Relaxed crystal structures

BiMgTe (R-3m), relaxed in r2SCAN:
{"group": "R-3m", "cell": {"a": 4.594, "c": 35.264}, "sites": [["Mg", "6c", 0, 0, 0.303], ["Te", "6c", 0, 0, 0.3856], ["Bi", "6c", 0, 0, 0.1891]]}

RbMgBi (P4/nmm), relaxed in r2SCAN:
{"group": "P4/nmm", "origin": 2, "cell": {"a": 4.975, "c": 8.728}, "sites": [["Mg", "2a", 0.75, 0.25, 0], ["Bi", "2c", 0.25, 0.25, 0.1934], ["Rb", "2c", 0.25, 0.25, 0.6502]]}

MgTlAs (P4/nmm), relaxed in r2SCAN:
{"group": "P4/nmm", "origin": 2, "cell": {"a": 4.588, "c": 7.29}, "sites": [["Mg", "2a", 0.75, 0.25, 0], ["As", "2c", 0.25, 0.25, 0.198], ["Tl", "2c", 0.25, 0.25, 0.6354]]}

MgTlAs (P21/m), relaxed in r2SCAN:
{"group": "P2_1/m", "cell": {"a": 4.735, "b": 4.607, "c": 7.307, "beta": 105.25}, "sites": [["Mg", "2e", 0.7587, 0.25, 0.0117], ["As", "2e", 0.3306, 0.25, 0.1937], ["Tl", "2e", 0.2416, 0.25, 0.5956]]}

MgInAs (P21/m), relaxed in r2SCAN:
{"group": "P2_1/m", "cell": {"a": 4.844, "b": 4.558, "c": 6.946, "beta": 109.05}, "sites": [["Mg", "2e", 0.7672, 0.25, 0.02], ["As", "2e", 0.3518, 0.25, 0.2019], ["In", "2e", 0.2267, 0.25, 0.5692]]}

KMgBi (Pnma), relaxed in r2SCAN:
{"group": "Pnma", "cell": {"a": 8.777, "b": 5.031, "c": 8.677}, "sites": [["K", "4c", 0.0016, 0.25, 0.6696], ["Mg", "4c", 0.1418, 0.25, 0.0723], ["Bi", "4c", 0.3013, 0.25, 0.3898]]}

KMgBi (P63/mmc), relaxed in r2SCAN:
{"group": "P6_3/mmc", "cell": {"a": 4.917, "c": 10.485}, "sites": [["K", "2a", 0, 0, 0], ["Mg", "2d", "1/3", "2/3", 0.75], ["Bi", "2c", "1/3", "2/3", 0.25]]}
